Relaxed structures: Pnma Pt3Ge2(001) on P63/mmc SrCuAs(0001)

1 cell of Pt3Ge2(001) on 6 of SrCuAs(0001), with [010] along [01-10]; the film is strained by +3.6% and −2.9% in the plane and +0.2% along its normal. The learned potential PET-MAD placed the film on the substrate, for up to three pairs of terminations. DFT then relaxed up to 6 Å on each side of the interface, with the rest of the substrate held and the rest of the film rigid, and the same atoms of each slab alone.

The interface (36 As, 36 Cu, 32 Ge, 48 Pt and 36 Sr atoms), relaxed in r2SCAN+rVV10:
188
Lattice="-6.363 -3.6737 0 6.363 -11.021 0 0 0 53.76" pbc="T T F"
Sr 0.06 -14.657 6.677
Sr -2.061 -10.983 6.677
Sr -4.182 -7.31 6.677
As 4.216 -9.81 8.354
Cu 2.063 -8.606 8.369
As 2.095 -6.137 8.354
Cu -0.058 -4.932 8.369
As -0.026 -2.463 8.354
Cu -2.179 -1.258 8.369
Cu 0.055 -12.213 8.507
As 0.007 -9.791 8.493
Cu -2.066 -8.54 8.507
As -2.114 -6.118 8.493
Cu -4.187 -4.866 8.507
As -4.235 -2.444 8.493
Sr 2.132 -11.014 10.537
Sr 0.011 -7.341 10.537
Sr -2.11 -3.667 10.537
Sr 4.231 -7.353 10.573
Sr 2.111 -3.68 10.573
Sr -0.011 -0.006 10.573
As 0 -12.245 12.668
Cu 0 -9.796 12.668
Cu 4.242 -9.796 12.668
As -2.121 -8.572 12.668
As 2.121 -8.572 12.668
Cu -2.121 -6.123 12.668
Cu 2.121 -6.123 12.668
As -4.242 -4.898 12.668
As 0 -4.898 12.668
Cu -4.242 -2.449 12.668
Cu 0 -2.449 12.668
As -2.121 -1.225 12.668
Sr 2.121 -11.021 14.796
Sr 0 -7.347 14.796
Sr 4.242 -7.347 14.796
Sr -2.121 -3.674 14.796
Sr 2.121 -3.674 14.796
Sr 0 0 14.796
Cu 0 -12.245 16.924
As 0 -9.796 16.924
As 4.242 -9.796 16.924
Cu -2.121 -8.572 16.924
Cu 2.121 -8.572 16.924
As -2.121 -6.123 16.924
As 2.121 -6.123 16.924
Cu -4.242 -4.898 16.924
Cu 0 -4.898 16.924
As -4.242 -2.449 16.924
As 0 -2.449 16.924
Cu -2.121 -1.225 16.924
Sr 2.121 -11.021 19.052
Sr 0 -7.347 19.052
Sr 4.242 -7.347 19.052
Sr -2.121 -3.674 19.052
Sr 2.121 -3.674 19.052
Sr 0 0 19.052
As 0 -12.245 21.18
Cu 0 -9.796 21.18
Cu 4.242 -9.796 21.18
As -2.121 -8.572 21.18
As 2.121 -8.572 21.18
Cu -2.121 -6.123 21.18
Cu 2.121 -6.123 21.18
As -4.242 -4.898 21.18
As 0 -4.898 21.18
Cu -4.242 -2.449 21.18
Cu 0 -2.449 21.18
As -2.121 -1.225 21.18
Sr 2.121 -11.021 23.308
Sr 0 -7.347 23.308
Sr 4.242 -7.347 23.308
Sr -2.121 -3.674 23.308
Sr 2.121 -3.674 23.308
Sr 0 0 23.308
Cu 0 -12.245 25.436
As 0 -9.796 25.436
As 4.242 -9.796 25.436
Cu -2.121 -8.572 25.436
Cu 2.121 -8.572 25.436
As -2.121 -6.123 25.436
As 2.121 -6.123 25.436
Cu -4.242 -4.898 25.436
Cu 0 -4.898 25.436
As -4.242 -2.449 25.436
As 0 -2.449 25.436
Cu -2.121 -1.225 25.436
Sr -4.221 -7.345 27.534
Sr -2.104 -3.651 27.519
Sr 2.098 -10.986 27.605
Sr 6.321 -10.968 27.601
Sr -0.03 -7.414 27.561
Sr 4.26 -7.401 27.603
Cu 2.127 -6.138 29.399
As 0.033 -4.938 29.509
As 4.223 -12.184 29.608
Cu 0.066 -2.418 29.637
Cu 2.107 -13.39 29.724
As -0.028 -12.25 29.692
As -2.18 -8.615 29.672
Cu -2.045 -6.214 29.689
As -4.21 -4.899 29.723
Cu -0.069 -9.767 29.777
As 2.073 -8.603 29.782
Cu 4.247 -9.752 29.939
Sr -1.906 -3.594 31.434
Sr 1.659 -11.006 32.11
Ge -4.7 -5.229 32.149
Sr 2.175 -6.34 32.173
Ge 4.81 -10.945 33.503
Pt -0.229 -2.232 33.543
Ge -1.413 -10.857 33.621
Pt -5.475 -3.324 33.605
Pt -4.111 -7.208 33.715
Ge -1.66 -6.89 33.651
Pt -0.157 -4.948 33.784
Pt -2.982 -1.952 33.897
Pt -2.982 -4.728 33.958
Pt -2.227 -8.891 35.098
Pt 3.003 -10.466 35.232
Pt 2.977 -7.735 35.161
Pt 0.214 -7.482 35.212
Pt -0.933 -12.772 35.266
Ge 1.49 -12.48 35.324
Ge 1.687 -5.474 35.323
Pt 0.22 -10.219 35.398
Ge -4.972 -5.238 35.39
Ge -1.433 -3.366 35.398
Pt -2.978 -4.731 36.892
Ge 4.802 -10.892 37.011
Ge -1.727 -10.806 36.972
Ge 1.698 -8.877 36.972
Pt -4.083 -7.299 36.953
Ge -1.597 -7.108 36.97
Pt -0.191 -5.042 37.05
Pt -5.45 -3.312 37.033
Pt -2.968 -1.901 37.029
Pt -0.184 -2.214 37.265
Pt 0.205 -10.223 38.498
Pt -0.932 -12.755 38.722
Ge 1.545 -12.543 38.71
Pt 2.972 -10.5 38.716
Ge -4.549 -5.25 38.737
Ge -1.713 -3.614 38.737
Pt -2.237 -8.834 38.753
Pt 0.205 -7.414 38.756
Ge 1.638 -5.363 38.751
Pt 2.985 -7.692 38.94
Pt -0.196 -2.182 40.251
Ge 4.82 -10.874 40.438
Pt -5.418 -3.323 40.433
Pt -2.976 -1.904 40.437
Ge -1.367 -10.761 40.451
Ge 1.468 -9.124 40.45
Pt -4.114 -7.244 40.472
Ge -1.636 -7.033 40.483
Pt -0.21 -4.989 40.471
Pt -2.976 -4.711 40.689
Pt 2.982 -7.707 42.008
Pt -0.922 -12.771 42.128
Pt -2.205 -8.859 42.108
Ge 1.664 -5.383 42.148
Ge 1.585 -12.604 42.192
Pt 3.005 -10.54 42.213
Pt 0.223 -7.409 42.186
Ge -4.913 -5.325 42.203
Ge -1.454 -3.368 42.21
Pt 0.248 -10.255 42.332
Ge -1.696 -10.878 43.83
Pt -2.987 -4.723 43.762
Ge 4.877 -10.953 43.936
Ge 1.715 -8.897 43.896
Pt -4.162 -7.26 43.873
Ge -1.678 -6.965 43.86
Pt -5.368 -3.322 43.947
Pt -0.186 -2.167 43.996
Pt -0.215 -4.963 44.071
Pt -2.958 -1.922 44.133
Pt -2.188 -8.885 45.29
Pt -1.003 -12.728 45.389
Pt 0.285 -7.449 45.427
Ge 1.395 -12.416 45.478
Pt 2.912 -10.455 45.507
Pt 0.143 -10.236 45.523
Ge 1.786 -5.485 45.455
Ge -1.698 -3.553 45.569
Pt 3.054 -7.681 45.735
Ge 1.478 -8.979 47.136

The strained slab of Pnma Pt3Ge2(001) alone (32 Ge and 48 Pt atoms), relaxed in r2SCAN+rVV10:
80
Lattice="-6.363 -3.6737 0 6.363 -11.021 0 0 0 28.8" pbc="T T F"
Ge -4.696 -5.166 6.824
Pt -0.229 -2.23 8.287
Ge 4.846 -11.039 8.541
Ge -1.46 -10.777 8.455
Pt -4.165 -7.165 8.498
Pt -5.439 -3.373 8.511
Ge -1.708 -6.814 8.562
Pt -0.216 -4.885 8.584
Pt -3 -4.657 8.578
Pt -2.975 -1.975 8.644
Pt -2.245 -8.849 9.938
Pt 2.962 -7.705 10.022
Ge 1.675 -5.482 9.98
Pt -0.946 -12.741 10.062
Ge 1.493 -12.437 10.067
Pt 3.006 -10.472 10.136
Pt 0.167 -7.44 10.125
Ge -4.922 -5.319 10.11
Ge -1.482 -3.361 10.151
Pt 0.185 -10.209 10.271
Pt -2.978 -4.734 11.687
Ge -1.753 -10.814 11.792
Ge 1.679 -8.851 11.798
Pt -4.114 -7.3 11.752
Ge -1.637 -7.065 11.827
Pt -0.182 -5.015 11.847
Pt -5.433 -3.316 11.805
Ge 4.823 -10.907 11.853
Pt -2.98 -1.916 11.855
Pt -0.182 -2.217 12.006
Pt 0.194 -10.221 13.303
Pt -0.944 -12.753 13.527
Ge 1.533 -12.541 13.515
Pt 2.96 -10.498 13.521
Ge -4.561 -5.248 13.542
Ge -1.725 -3.612 13.542
Pt -2.248 -8.831 13.557
Pt 0.194 -7.412 13.56
Ge 1.627 -5.361 13.556
Pt 2.974 -7.69 13.745
Pt -0.208 -2.179 15.056
Ge 4.809 -10.872 15.243
Pt -5.429 -3.32 15.238
Pt -2.987 -1.902 15.242
Ge -1.379 -10.759 15.256
Ge 1.456 -9.122 15.255
Pt -4.125 -7.242 15.277
Ge -1.648 -7.031 15.287
Pt -0.221 -4.987 15.276
Pt -2.987 -4.709 15.493
Pt 2.97 -7.705 16.813
Pt -0.934 -12.769 16.932
Pt -2.216 -8.857 16.913
Ge 1.573 -12.602 16.996
Pt 2.994 -10.538 17.018
Pt 0.212 -7.407 16.991
Ge 1.652 -5.381 16.952
Ge -4.924 -5.323 17.008
Ge -1.465 -3.366 17.015
Pt 0.237 -10.252 17.136
Ge -1.708 -10.876 18.635
Pt -2.998 -4.721 18.567
Ge 4.865 -10.95 18.741
Ge 1.704 -8.895 18.701
Pt -4.173 -7.258 18.678
Ge -1.689 -6.962 18.665
Pt -5.38 -3.319 18.752
Pt -0.197 -2.165 18.801
Pt -0.226 -4.96 18.876
Pt -2.969 -1.919 18.937
Pt -2.2 -8.883 20.095
Pt -1.014 -12.726 20.194
Pt 0.274 -7.447 20.232
Ge 1.384 -12.414 20.283
Pt 2.901 -10.453 20.311
Pt 0.132 -10.234 20.328
Ge 1.775 -5.483 20.26
Ge -1.709 -3.551 20.374
Pt 3.043 -7.679 20.54
Ge 1.467 -8.976 21.941

The interface (36 As, 36 Cu, 32 Ge, 48 Pt and 36 Sr atoms), relaxed in r2SCAN+rVV10:
188
Lattice="-6.363 -3.6737 0 6.363 -11.021 0 0 0 53.76" pbc="T T F"
Sr 0.06 -14.657 6.518
Sr -2.061 -10.983 6.518
Sr -4.182 -7.31 6.518
As 4.216 -9.81 8.196
Cu 2.063 -8.606 8.21
As 2.095 -6.137 8.196
Cu -0.058 -4.932 8.21
As -0.026 -2.463 8.196
Cu -2.179 -1.258 8.21
Cu 0.055 -12.213 8.348
As 0.007 -9.791 8.335
Cu -2.066 -8.54 8.348
As -2.114 -6.118 8.335
Cu -4.187 -4.866 8.348
As -4.235 -2.444 8.335
Sr 2.132 -11.014 10.379
Sr 4.231 -7.353 10.415
Sr 0.011 -7.341 10.379
Sr -2.11 -3.667 10.379
Sr 2.111 -3.68 10.415
Sr -0.011 -0.006 10.415
As 0 -12.245 12.509
Cu 0 -9.796 12.509
Cu 4.242 -9.796 12.509
As -2.121 -8.572 12.509
As 2.121 -8.572 12.509
Cu -2.121 -6.123 12.509
Cu 2.121 -6.123 12.509
As -4.242 -4.898 12.509
As 0 -4.898 12.509
Cu -4.242 -2.449 12.509
Cu 0 -2.449 12.509
As -2.121 -1.225 12.509
Sr 2.121 -11.021 14.637
Sr 0 -7.347 14.637
Sr 4.242 -7.347 14.637
Sr -2.121 -3.674 14.637
Sr 2.121 -3.674 14.637
Sr 0 0 14.637
Cu 0 -12.245 16.765
As 0 -9.796 16.765
As 4.242 -9.796 16.765
Cu -2.121 -8.572 16.765
Cu 2.121 -8.572 16.765
As -2.121 -6.123 16.765
As 2.121 -6.123 16.765
Cu -4.242 -4.898 16.765
Cu 0 -4.898 16.765
As -4.242 -2.449 16.765
As 0 -2.449 16.765
Cu -2.121 -1.225 16.765
Sr 2.121 -11.021 18.894
Sr 0 -7.347 18.894
Sr 4.242 -7.347 18.894
Sr -2.121 -3.674 18.894
Sr 2.121 -3.674 18.894
Sr 0 0 18.894
As 0 -12.245 21.022
Cu 0 -9.796 21.022
Cu 4.242 -9.796 21.022
As -2.121 -8.572 21.022
As 2.121 -8.572 21.022
Cu -2.121 -6.123 21.022
Cu 2.121 -6.123 21.022
As -4.242 -4.898 21.022
As 0 -4.898 21.022
Cu -4.242 -2.449 21.022
Cu 0 -2.449 21.022
As -2.121 -1.225 21.022
Sr 2.121 -11.021 23.15
Sr 0 -7.347 23.15
Sr 4.242 -7.347 23.15
Sr -2.121 -3.674 23.15
Sr 2.121 -3.674 23.15
Sr 0 0 23.15
Cu 0 -12.245 25.278
As 0 -9.796 25.278
As 4.242 -9.796 25.278
Cu -2.121 -8.572 25.278
Cu 2.121 -8.572 25.278
As -2.121 -6.123 25.278
As 2.121 -6.123 25.278
Cu -4.242 -4.898 25.278
Cu 0 -4.898 25.278
As -4.242 -2.449 25.278
As 0 -2.449 25.278
Cu -2.121 -1.225 25.278
Sr 2.137 -11.036 27.413
Sr 4.223 -7.391 27.433
Sr -4.249 -7.332 27.421
Sr 0.015 -7.32 27.393
Sr -2.149 -3.664 27.404
Sr 6.332 -11.001 27.457
As -2.123 -8.631 29.298
Cu 0.035 -9.89 29.421
As -0.065 -4.875 29.435
As -4.287 -4.835 29.444
As 2.182 -8.643 29.49
Cu 2.11 -13.423 29.576
As 0.017 -12.265 29.613
As 4.209 -12.175 29.592
Cu 0.044 -2.393 29.611
Cu 4.306 -9.752 29.704
Cu -2.288 -6.195 29.794
Cu 2.186 -5.999 29.872
Sr -0.001 -7.625 31.205
Sr -2.096 -3.569 31.466
Sr 2.026 -11.073 32.021
Ge 1.414 -5.017 32.102
Ge -2.65 -6.604 32.279
Pt -0.682 -5.673 33.526
Ge 0.89 -8.602 33.812
Ge -5.603 -4.833 33.817
Pt -1.625 -8.357 33.941
Pt -4.333 -7.139 33.958
Pt 1.989 -6.365 34.046
Pt -3.184 -4.606 34.12
Pt -0.726 -3.063 34.088
Pt 1.246 -13.905 35.361
Pt -1.092 -12.56 35.448
Pt 5.225 -11.596 35.388
Ge -2.353 -10.326 35.374
Ge -2.674 -2.53 35.426
Ge -2.252 -6.539 35.475
Ge 0.607 -4.838 35.547
Pt 2.452 -11.394 35.581
Pt 0.089 -10.063 35.623
Pt 2.527 -8.672 35.669
Pt -4.272 -7.009 36.961
Ge 0.594 -12.092 37.144
Ge 4.014 -10.132 37.145
Ge -5.633 -4.698 37.113
Pt -1.858 -8.472 37.192
Pt 2.083 -6.178 37.216
Pt -3.132 -4.456 37.154
Pt -0.687 -3.082 37.183
Ge 0.619 -8.195 37.259
Pt -0.725 -5.894 37.39
Pt 2.482 -11.427 38.695
Ge -2.438 -10.253 38.927
Pt 0.043 -10.033 38.918
Pt 2.503 -8.623 38.913
Ge -2.702 -6.515 38.899
Ge 0.838 -4.484 38.897
Pt -5.031 -2.951 38.876
Ge -2.536 -2.739 38.886
Pt -1.115 -0.69 38.883
Pt -1.099 -12.568 39.136
Pt -0.712 -5.889 40.39
Ge 0.887 -11.945 40.629
Ge 3.722 -10.306 40.63
Pt -1.855 -8.424 40.609
Ge 0.628 -8.21 40.603
Pt 2.05 -6.17 40.614
Ge -5.637 -4.7 40.644
Pt -3.145 -4.485 40.648
Pt -0.694 -3.08 40.645
Pt -4.294 -7.031 40.833
Pt -1.13 -12.521 42.13
Ge -2.467 -10.203 42.335
Pt 0.045 -10.004 42.302
Pt 2.466 -8.607 42.307
Ge -2.542 -2.715 42.344
Ge -2.346 -6.464 42.4
Ge 0.608 -4.76 42.402
Pt -5.042 -2.947 42.381
Pt -1.094 -0.672 42.379
Pt 2.498 -11.455 42.5
Pt -4.254 -7.097 43.878
Ge 0.503 -12.017 43.979
Ge 3.995 -10.016 43.978
Pt -3.101 -4.545 44.046
Pt -0.677 -3.149 44.047
Pt -1.88 -8.452 44.114
Ge 0.592 -8.153 44.111
Pt 2.093 -6.161 44.116
Pt -0.693 -5.92 44.106
Ge -5.54 -4.871 44.148
Pt 2.501 -11.449 45.49
Pt 1.318 -13.893 45.594
Pt 5.212 -11.646 45.599
Pt 0.056 -10.091 45.592
Pt 2.544 -8.657 45.582
Ge -2.575 -2.652 45.561
Ge -2.422 -10.282 45.796
Pt -1.111 -12.54 45.948
Ge 0.844 -11.903 47.306
Ge 3.716 -10.23 47.307

The strained slab of Pnma Pt3Ge2(001) alone (32 Ge and 48 Pt atoms), relaxed in r2SCAN+rVV10:
80
Lattice="-6.363 -3.6737 0 6.363 -11.021 0 0 0 28.8" pbc="T T F"
Ge -2.689 -6.718 6.798
Ge 0.987 -4.593 6.799
Pt -0.754 -5.824 8.106
Pt -1.81 -8.387 8.499
Ge 0.614 -8.191 8.518
Pt 1.994 -6.189 8.5
Pt -3.083 -4.566 8.603
Pt -0.676 -3.176 8.601
Pt -4.298 -7.029 8.749
Ge -5.554 -4.854 8.652
Ge -2.668 -2.507 9.947
Ge -2.399 -10.321 9.993
Pt 1.278 -13.916 10.116
Pt -1.109 -12.556 10.064
Pt 5.239 -11.63 10.111
Pt 0.061 -10.018 10.146
Pt 2.47 -8.627 10.148
Ge -2.284 -6.485 10.157
Ge 0.583 -4.824 10.156
Pt 2.445 -11.364 10.32
Pt -4.308 -7.013 11.675
Ge 0.531 -12.011 11.772
Ge 3.967 -10.036 11.773
Pt -1.855 -8.458 11.843
Pt 2.081 -6.189 11.838
Ge -5.634 -4.725 11.822
Pt -3.136 -4.465 11.764
Pt -0.739 -3.082 11.764
Ge 0.632 -8.223 11.87
Pt -0.723 -5.873 12.007
Pt 2.477 -11.423 13.332
Ge -2.707 -6.511 13.536
Ge 0.833 -4.48 13.534
Pt -5.036 -2.947 13.513
Ge -2.541 -2.735 13.523
Pt -1.12 -0.686 13.52
Ge -2.443 -10.249 13.563
Pt 0.038 -10.029 13.555
Pt 2.498 -8.619 13.55
Pt -1.104 -12.564 13.773
Pt -0.717 -5.885 15.027
Pt -1.86 -8.42 15.245
Ge 0.623 -8.206 15.24
Ge 0.882 -11.941 15.266
Ge 3.717 -10.303 15.267
Pt 2.045 -6.166 15.251
Ge -5.642 -4.696 15.28
Pt -3.15 -4.481 15.285
Pt -0.699 -3.076 15.282
Pt -4.299 -7.027 15.469
Pt -1.135 -12.517 16.767
Pt 0.04 -10 16.938
Pt 2.461 -8.603 16.944
Ge -2.472 -10.2 16.972
Ge -2.351 -6.46 17.037
Ge 0.603 -4.756 17.039
Pt -5.047 -2.943 17.018
Ge -2.547 -2.711 16.981
Pt -1.099 -0.668 17.016
Pt 2.493 -11.451 17.137
Pt -4.259 -7.093 18.515
Ge 0.498 -12.013 18.616
Ge 3.99 -10.012 18.615
Ge 0.587 -8.149 18.748
Pt -0.698 -5.916 18.743
Pt -3.106 -4.542 18.683
Pt -0.682 -3.145 18.684
Pt -1.885 -8.448 18.751
Pt 2.088 -6.157 18.752
Ge -5.545 -4.867 18.785
Pt 2.496 -11.445 20.127
Pt 1.313 -13.889 20.231
Pt 5.207 -11.642 20.236
Pt 0.051 -10.087 20.228
Pt 2.539 -8.653 20.218
Ge -2.58 -2.648 20.197
Ge -2.427 -10.278 20.433
Pt -1.116 -12.536 20.584
Ge 0.84 -11.899 21.943
Ge 3.711 -10.226 21.944

The interface (36 As, 36 Cu, 32 Ge, 48 Pt and 36 Sr atoms), relaxed in r2SCAN+rVV10:
188
Lattice="-6.363 -3.6737 0 6.363 -11.021 0 0 0 56" pbc="T T F"
Sr 0.06 -14.657 7.599
Sr -2.061 -10.983 7.599
Sr -4.182 -7.31 7.599
As 4.216 -9.81 9.276
Cu 2.063 -8.606 9.291
As 2.095 -6.137 9.276
Cu -0.058 -4.932 9.291
As -0.026 -2.463 9.276
Cu -2.179 -1.258 9.291
Cu 0.055 -12.213 9.429
As 0.007 -9.791 9.415
Cu -2.066 -8.54 9.429
As -2.114 -6.118 9.415
Cu -4.187 -4.866 9.429
As -4.235 -2.444 9.415
Sr 2.132 -11.014 11.459
Sr 4.231 -7.353 11.495
Sr 0.011 -7.341 11.459
Sr -2.11 -3.667 11.459
Sr 2.111 -3.68 11.495
Sr -0.011 -0.006 11.495
As 0 -12.245 13.59
Cu 0 -9.796 13.59
Cu 4.242 -9.796 13.59
As -2.121 -8.572 13.59
As 2.121 -8.572 13.59
Cu -2.121 -6.123 13.59
Cu 2.121 -6.123 13.59
As -4.242 -4.898 13.59
As 0 -4.898 13.59
Cu -4.242 -2.449 13.59
Cu 0 -2.449 13.59
As -2.121 -1.225 13.59
Sr 2.121 -11.021 15.718
Sr 0 -7.347 15.718
Sr 4.242 -7.347 15.718
Sr -2.121 -3.674 15.718
Sr 2.121 -3.674 15.718
Sr 0 0 15.718
Cu 0 -12.245 17.846
As 0 -9.796 17.846
As 4.242 -9.796 17.846
Cu -2.121 -8.572 17.846
Cu 2.121 -8.572 17.846
As -2.121 -6.123 17.846
As 2.121 -6.123 17.846
Cu -4.242 -4.898 17.846
Cu 0 -4.898 17.846
As -4.242 -2.449 17.846
As 0 -2.449 17.846
Cu -2.121 -1.225 17.846
Sr 2.121 -11.021 19.974
Sr 0 -7.347 19.974
Sr 4.242 -7.347 19.974
Sr -2.121 -3.674 19.974
Sr 2.121 -3.674 19.974
Sr 0 0 19.974
As 0 -12.245 22.102
Cu 0 -9.796 22.102
Cu 4.242 -9.796 22.102
As -2.121 -8.572 22.102
As 2.121 -8.572 22.102
Cu -2.121 -6.123 22.102
Cu 2.121 -6.123 22.102
As -4.242 -4.898 22.102
As 0 -4.898 22.102
Cu -4.242 -2.449 22.102
Cu 0 -2.449 22.102
As -2.121 -1.225 22.102
Sr 2.121 -11.021 24.23
Sr 0 -7.347 24.23
Sr 4.242 -7.347 24.23
Sr -2.121 -3.674 24.23
Sr 2.121 -3.674 24.23
Sr 0 0 24.23
Cu 0 -12.245 26.358
As 0 -9.796 26.358
As 4.242 -9.796 26.358
Cu -2.121 -8.572 26.358
Cu 2.121 -8.572 26.358
As -2.121 -6.123 26.358
As 2.121 -6.123 26.358
Cu -4.242 -4.898 26.358
Cu 0 -4.898 26.358
As -4.242 -2.449 26.358
As 0 -2.449 26.358
Cu -2.121 -1.225 26.358
Sr 2.149 -11.024 28.482
Sr -0.006 -7.324 28.488
Sr 4.192 -7.347 28.513
Sr -2.134 -3.695 28.487
Sr 2.117 -3.701 28.534
Sr 0 -0.011 28.511
As -0.061 -12.213 30.389
Cu -0.068 -9.723 30.497
As -4.221 -4.961 30.533
As -2.15 -1.289 30.514
As 2.088 -8.486 30.576
Cu -2.094 -6.147 30.646
As -2.134 -8.543 30.671
As 0.038 -4.949 30.665
Cu 0.057 -2.427 30.693
Cu 2.186 -6.085 30.771
Cu -4.399 -2.546 30.89
Cu 4.379 -9.813 30.98
Sr 1.857 -10.873 32.325
Sr -2.032 -3.694 32.549
Sr -0.059 -7.393 32.989
Ge 4.804 -10.886 33.237
Ge 1.421 -13.685 33.392
Pt 3.207 -12.44 34.639
Ge -4.892 -6.117 34.91
Ge 1.437 -9.606 34.957
Pt 0.41 -11.918 35.076
Pt 0.102 -0.177 35.065
Pt 3.929 -9.796 35.227
Pt -3.49 -4.137 35.195
Pt -0.917 -2.769 35.169
Pt -2.957 -6.676 36.436
Ge -1.674 -11.538 36.493
Pt -0.185 -6.871 36.498
Ge -1.448 -4.708 36.516
Pt 1.031 -4.385 36.465
Ge 1.691 -13.404 36.581
Ge 4.593 -11.807 36.673
Pt -0.208 -9.582 36.789
Pt -2.971 -9.349 36.759
Pt 2.207 -8.162 36.822
Pt -6.097 -3.886 38.087
Ge -4.758 -6.247 38.24
Pt 0.202 -12.097 38.271
Pt 4.163 -9.844 38.317
Ge -1.553 -7.941 38.251
Ge 1.442 -6.202 38.254
Pt -3.305 -4.199 38.277
Pt -0.888 -2.764 38.309
Ge 1.696 -10.108 38.367
Pt 3 -12.411 38.517
Pt -2.957 -9.394 39.781
Ge 1.477 -13.811 40.02
Ge 5.005 -11.776 40.02
Ge -1.617 -11.714 39.993
Pt -0.195 -9.675 40.005
Pt 2.263 -8.255 39.999
Pt -2.939 -6.584 40.035
Ge -1.519 -4.531 40.034
Pt 0.974 -4.316 40.039
Pt -0.176 -6.862 40.223
Pt 3.006 -12.373 41.534
Pt 0.242 -12.095 41.716
Ge 1.662 -10.043 41.721
Pt 4.155 -9.827 41.72
Ge -1.704 -8.301 41.734
Ge 1.823 -6.264 41.733
Ge -4.799 -6.204 41.766
Pt -3.377 -4.164 41.755
Pt -0.919 -2.743 41.754
Pt -6.14 -3.883 41.971
Pt -0.187 -6.854 43.241
Ge -1.504 -4.574 43.412
Ge 1.714 -13.536 43.524
Ge -1.586 -11.765 43.463
Ge 4.657 -11.833 43.522
Pt -0.157 -9.698 43.465
Pt 2.265 -8.295 43.468
Pt -2.958 -6.611 43.461
Pt 0.986 -4.334 43.452
Pt -2.926 -9.456 43.611
Pt -6.149 -3.865 45.013
Ge -1.418 -8.045 45.092
Ge 1.462 -6.367 45.092
Pt -3.358 -4.133 45.136
Pt -0.951 -2.741 45.129
Pt 3.019 -12.392 45.243
Pt 0.242 -12.137 45.238
Pt 4.183 -9.858 45.237
Ge -4.861 -6.099 45.221
Ge 1.724 -10.152 45.273
Pt -2.943 -9.412 46.647
Ge -1.664 -11.623 46.715
Pt 2.248 -8.195 46.75
Pt -2.865 -6.605 46.673
Ge -1.485 -4.589 46.724
Pt 0.948 -4.403 46.684
Pt -0.228 -9.627 46.754
Pt -0.156 -6.892 47.075
Ge -1.775 -8.135 48.465
Ge 1.737 -6.127 48.467

The strained slab of Pnma Pt3Ge2(001) alone (32 Ge and 48 Pt atoms), relaxed in r2SCAN+rVV10:
80
Lattice="-6.363 -3.6737 0 6.363 -11.021 0 0 0 28.8" pbc="T T F"
Ge 1.291 -13.669 6.811
Ge 4.954 -11.558 6.812
Pt 3.014 -12.424 8.135
Pt 0.271 -12.097 8.549
Pt 4.103 -9.885 8.547
Ge 1.678 -10.109 8.572
Ge -4.888 -6.085 8.578
Pt -3.412 -4.079 8.552
Pt -0.999 -2.685 8.553
Pt -6.148 -3.901 8.748
Ge -1.44 -4.709 9.937
Ge -1.705 -11.597 10.027
Pt -0.173 -6.903 10.054
Pt -2.967 -6.639 10.069
Pt 0.995 -4.353 10.07
Ge 1.721 -13.499 10.161
Ge 4.59 -11.838 10.162
Pt -0.199 -9.641 10.165
Pt 2.212 -8.249 10.166
Pt -2.986 -9.375 10.301
Pt -6.138 -3.92 11.689
Pt 0.209 -12.102 11.827
Pt 4.136 -9.835 11.831
Ge -1.502 -8.01 11.762
Ge 1.452 -6.304 11.761
Ge -4.796 -6.239 11.821
Pt -3.335 -4.195 11.779
Pt -0.937 -2.81 11.778
Ge 1.657 -10.077 11.863
Pt 3.004 -12.41 12.009
Pt -2.977 -9.39 13.305
Ge 1.456 -13.807 13.544
Ge 4.984 -11.771 13.543
Ge -1.638 -11.71 13.517
Pt -0.216 -9.671 13.529
Pt 2.242 -8.251 13.523
Pt -2.96 -6.58 13.559
Ge -1.54 -4.527 13.558
Pt 0.953 -4.312 13.562
Pt -0.196 -6.858 13.747
Pt 2.985 -12.369 15.058
Pt 0.221 -12.091 15.24
Ge 1.641 -10.039 15.245
Pt 4.134 -9.823 15.244
Ge -1.725 -8.297 15.258
Ge 1.802 -6.26 15.257
Ge -4.82 -6.2 15.289
Pt -3.398 -4.16 15.279
Pt -0.94 -2.739 15.278
Pt -6.161 -3.879 15.495
Pt -0.208 -6.85 16.764
Ge -1.525 -4.569 16.936
Ge 1.693 -13.531 17.047
Ge -1.607 -11.761 16.986
Ge 4.636 -11.829 17.045
Pt -0.178 -9.694 16.989
Pt 2.245 -8.291 16.991
Pt -2.979 -6.607 16.985
Pt 0.965 -4.33 16.976
Pt -2.947 -9.452 17.135
Pt -6.17 -3.86 18.537
Ge -1.439 -8.041 18.616
Ge 1.441 -6.363 18.616
Ge -4.882 -6.095 18.745
Pt -3.379 -4.128 18.66
Pt -0.971 -2.737 18.653
Pt 2.998 -12.387 18.767
Pt 0.221 -12.133 18.762
Ge 1.703 -10.148 18.797
Pt 4.162 -9.854 18.761
Ge -1.685 -11.619 20.239
Pt -2.964 -9.408 20.171
Pt -2.886 -6.601 20.197
Ge -1.506 -4.585 20.248
Pt 0.927 -4.399 20.208
Pt -0.249 -9.623 20.277
Pt 2.228 -8.191 20.274
Pt -0.177 -6.888 20.599
Ge -1.796 -8.131 21.989
Ge 1.716 -6.122 21.99
